Relaxed surfaces of SbLiS2 (R-3)

Miller indices refer to the conventional cell with roughly a = 14.0 Å, c = 9.1 Å. A slab's termination, or an adsorbate's site, needn't be the most stable one. Unless it was free, the lattice is the bulk crystal's, which may come from another functional.

A (10-11) slab (12 Li, 24 S and 12 Sb atoms), relaxed in r2SCAN+D4:
48
Lattice="8.6065 0 0 -2.6355 8.193 0 0 0 28.066" pbc="T T F"
Sb 1.803 5.098 7.211
S 1.741 7.435 7.395
Sb 4.259 2.356 7.691
S 4.175 4.821 7.862
S 6.522 2.181 8.41
Li 3.992 7.799 8.368
Li 6.783 4.669 8.942
S -2.03 7.269 9.144
Sb 0.907 2.079 9.214
S 0.717 4.627 9.399
Li 0.524 7.443 9.608
S 3.285 1.831 9.927
S 3.407 7.381 10.811
Li 6.092 1.788 10.925
S 5.974 4.545 11.383
Sb 5.788 7.162 11.404
S 0.096 1.885 11.475
Li -0.165 4.386 12.17
S 0.228 7.057 12.275
Li 2.443 1.421 12.675
S 2.516 4.386 13.006
Sb 2.461 6.849 13.158
S 4.882 1.806 13.411
Sb 5.013 4.195 13.62
Sb 7.629 1.342 14.446
S -0.847 3.731 14.655
Sb -1.061 6.881 14.908
S 1.52 1.151 15.06
Li 1.593 4.116 15.391
S 1.172 6.673 15.791
Li 4.2 1.152 15.896
S 3.939 3.652 16.591
S 6.668 0.992 16.683
Sb 4.218 6.568 16.662
Li 6.55 3.749 17.141
S -2.007 6.349 17.255
S 0.751 3.706 18.139
Li 0.876 6.287 18.458
S 3.319 0.91 18.667
Sb 3.128 3.458 18.852
S 3.43 6.462 18.922
Li 5.858 0.869 19.124
S 6.12 3.356 19.656
Li 6.014 5.931 19.698
S -0.139 0.717 20.204
Sb -0.223 3.182 20.375
S -0.341 6.296 20.671
Sb 2.233 0.439 20.855

A (0001) slab (24 Li, 48 S and 24 Sb atoms), relaxed in r2SCAN+D4:
96
Lattice="13.9107 0 0 6.9554 12.047 0 0 0 26.5493" pbc="T T F"
S 15.471 6.466 7.152
S 11.775 7.463 7.152
S 14.486 10.165 7.152
S 12.749 4 7.255
S 17.982 9.041 7.255
S 11 11.053 7.255
Sb 13.401 5.992 8.436
Sb 15.932 8.609 8.436
Sb 12.399 9.493 8.436
Sb 14.204 2.232 8.656
Sb 8.742 10.677 8.656
Sb 18.786 11.185 8.656
Li 4.205 0.846 8.863
Li 11.075 3.219 8.863
Li 16.756 5.188 8.883
Li 10.026 6.989 8.883
Li 5.586 7.982 8.863
Li 14.95 11.917 8.883
S 2.168 0.549 10.068
S 12.351 1.602 10.068
S 15.051 3.969 10.115
S 9.822 9.075 10.115
S 6.347 9.895 10.068
S 16.859 11.05 10.115
S 5.955 0.026 10.249
S 8.572 2.491 10.223
S 4.827 3.378 10.223
S 10.911 5.144 10.249
S 7.468 6.178 10.223
S 4.001 6.877 10.249
Sb 6.565 1.942 11.554
Li 12.809 3.726 11.627
Sb 8.947 4.715 11.554
Sb 5.354 5.39 11.554
Li 18.19 9.23 11.627
Li 10.733 11.138 11.627
Li 10.112 0.962 11.711
Li 2.733 2.809 11.711
Li 8.022 8.276 11.711
Sb 15.436 6.562 11.91
Sb 11.876 7.445 11.91
Sb 14.42 10.087 11.91
S 16.841 5.093 13.21
S 13.332 5.872 13.172
S 9.901 6.963 13.21
S 16.07 8.61 13.172
S 12.33 9.612 13.172
S 14.99 12.038 13.21
S 4.01 1.068 13.339
S 10.981 2.938 13.339
S 5.876 8.04 13.339
S 14.489 2.159 13.377
S 8.536 10.466 13.377
S 18.707 11.468 13.377
Sb 2.035 0.587 14.639
Sb 12.385 1.469 14.639
Sb 6.446 9.991 14.639
Li 11.178 5.222 14.839
Li 17.71 7.069 14.839
Li 12.844 11.802 14.839
Li 15.012 4.305 14.922
Li 10.133 8.941 14.922
Li 16.587 10.848 14.922
Sb 8.557 2.641 14.995
Sb 4.964 3.316 14.995
Sb 7.345 6.09 14.995
S 9.91 1.154 16.3
S 6.443 1.854 16.326
S 3 2.887 16.3
S 9.084 4.653 16.326
S 5.339 5.54 16.326
S 7.956 8.005 16.3
S 12.771 4.063 16.434
S 17.918 9.029 16.434
S 11.044 11.003 16.434
S 15.47 6.429 16.481
S 11.743 7.482 16.481
S 14.519 10.183 16.481
Li 8.325 0.049 17.687
Li 3.885 1.043 17.667
Li 11.065 2.843 17.667
Li 2.836 4.813 17.687
Li 9.706 7.185 17.687
Li 5.916 8.161 17.667
Sb 13.618 5.799 17.893
Sb 15.991 8.894 17.893
Sb 12.124 9.401 17.893
Sb 14.421 2.04 18.113
Sb 8.467 10.586 18.113
Sb 18.845 11.469 18.113
S 15.072 4.031 19.295
S 9.866 9.026 19.295
S 16.794 11.037 19.295
S 2.135 0.568 19.397
S 12.351 1.565 19.397
S 6.38 9.914 19.397

A (01-12) slab (18 Li, 36 S and 18 Sb atoms), relaxed in r2SCAN+D4:
72
Lattice="8.6065 0 0 0 13.9107 0 0 0 26.7166" pbc="T T F"
S 3.493 2.983 7.355
S 2.779 13.41 7.58
Sb 6.997 6.544 7.749
S 1.577 9.954 7.931
Li 7.889 10.259 7.946
Li 5.824 2.784 8.153
S 0.625 6.124 8.307
S 0.072 2.152 8.553
Sb 4.213 8.936 8.608
Li 5.1 12.992 8.62
Sb 3.548 5.249 8.768
S 7.611 12.425 8.879
Sb 2.47 1.588 9.026
S 6.73 8.573 9.15
S 5.994 4.911 9.333
Sb 1.868 11.89 9.292
Li 1.033 8.144 9.717
S 5.519 1.181 9.879
S 4.323 10.986 9.956
Li 0.216 4.352 10.063
Sb 7.809 0.525 10.287
S 3.382 7.59 10.399
S 2.747 4.1 10.72
Li 6.922 10.965 10.945
Li 5.052 3.056 11.597
S 0.609 9.892 11.606
S 8.555 6.385 11.981
Li 3.187 9.567 12.104
Sb 4.228 13.41 12.109
S 7.524 2.967 12.338
Li 2.41 5.831 12.576
S 6.5 12.848 12.628
Sb 1.643 2.041 12.976
S 6.003 9.15 12.966
S 5.158 5.405 13.253
Sb 0.939 12.332 13.321
Sb 8.368 8.535 13.396
S 4.148 1.55 13.463
Sb 7.664 4.915 13.741
S 3.303 11.716 13.75
Li 6.897 1.125 14.14
S 2.806 8.018 14.089
S 1.782 3.988 14.378
Sb 5.078 7.456 14.607
Li 6.119 11.299 14.612
S 0.751 0.57 14.736
Li 4.254 3.9 15.12
S 0.091 10.974 15.11
Li 2.384 9.901 15.772
S 6.56 2.856 15.997
S 5.924 13.276 16.318
Sb 1.498 6.43 16.43
Li 0.484 2.603 16.653
S 3.788 5.774 16.837
S 4.984 9.88 16.761
Li 8.274 12.722 17
S 3.312 2.044 17.383
Sb 7.438 8.976 17.424
S 2.577 12.293 17.566
Sb 6.837 5.367 17.691
S 1.695 8.441 17.838
Sb 5.759 1.706 17.949
Li 4.206 7.874 18.096
Sb 5.093 11.93 18.108
S 0.628 4.803 18.164
S 0.075 0.831 18.409
Li 3.483 4.171 18.564
Li 1.418 10.607 18.771
S 7.73 10.912 18.785
Sb 2.31 0.411 18.967
S 6.528 7.456 19.136
S 5.813 3.972 19.361

A (02-21) slab (18 Li, 36 S and 18 Sb atoms), relaxed in r2SCAN+D4:
72
Lattice="10.138 0 0 -0.5942 10.1205 0 0 0 30.0646" pbc="T T F"
S 4.145 3.292 7.18
Li 5.802 8.095 7.752
Sb 6.035 3.956 8.369
Li 2.993 5.198 8.371
S 4.104 9.712 8.418
S 7.858 8.817 8.603
Li 3.589 1.821 9.093
Sb 9.847 3.112 9.14
S 5.218 6.16 9.07
S 1.515 7.317 9.068
Sb 7.225 0.48 9.507
S 1.9 3.579 10.015
S 8.84 5.254 9.992
Sb 3.446 8.436 10.332
Li 7.071 7.435 10.545
S 5.506 2.993 10.712
S 9.175 1.712 10.969
Sb 0.722 6.15 11.056
S 2.79 0.235 11.329
Sb 4.31 4.926 11.634
S 5.953 9.572 11.629
Li 7.878 3.679 11.948
S 9.448 7.987 12.135
Li 1.2 2.538 12.347
Li 4.87 1.011 12.668
S 6.338 5.805 12.705
Li 8.383 0.091 13.242
Sb 1.275 9.003 13.275
S 3.438 3.427 13.502
S 9.739 4.385 13.524
Sb 5.041 7.652 13.922
S 0.697 0.783 14.164
S 7.09 2.111 14.189
Li 8.796 6.714 14.28
Sb 2.25 5.311 14.612
S 4.297 0.011 15.031
S 7.029 8.429 15.034
Sb 9.076 3.129 15.453
Li 2.53 1.725 15.785
S 4.236 6.329 15.876
S 0.491 7.657 15.9
Sb 6.285 0.787 16.142
S 1.587 4.055 16.541
S 7.888 5.013 16.563
Li 2.943 8.349 16.823
Sb 9.457 9.557 16.789
S 4.988 2.634 17.359
Li 6.456 7.428 17.397
Li -0.012 5.902 17.717
S 1.879 0.452 17.93
Li 3.449 4.76 18.117
Sb 7.016 3.514 18.431
S 4.779 8.988 18.436
S 8.536 8.204 18.735
Sb 0.466 2.29 19.009
S 2.151 6.728 19.095
S 5.821 5.447 19.352
Li 4.256 1.005 19.52
Sb 7.88 0.004 19.732
S 9.426 4.86 20.049
S 2.487 3.185 20.073
Sb 4.101 7.959 20.558
Sb 1.479 5.328 20.925
S 9.811 1.122 20.996
S 6.108 2.28 20.994
Li 7.737 6.618 20.972
S 2.874 9.743 21.462
S 6.628 8.848 21.647
Li 8.334 3.241 21.693
Sb 5.291 4.483 21.695
Li 5.524 0.345 22.312
S 7.181 5.147 22.884
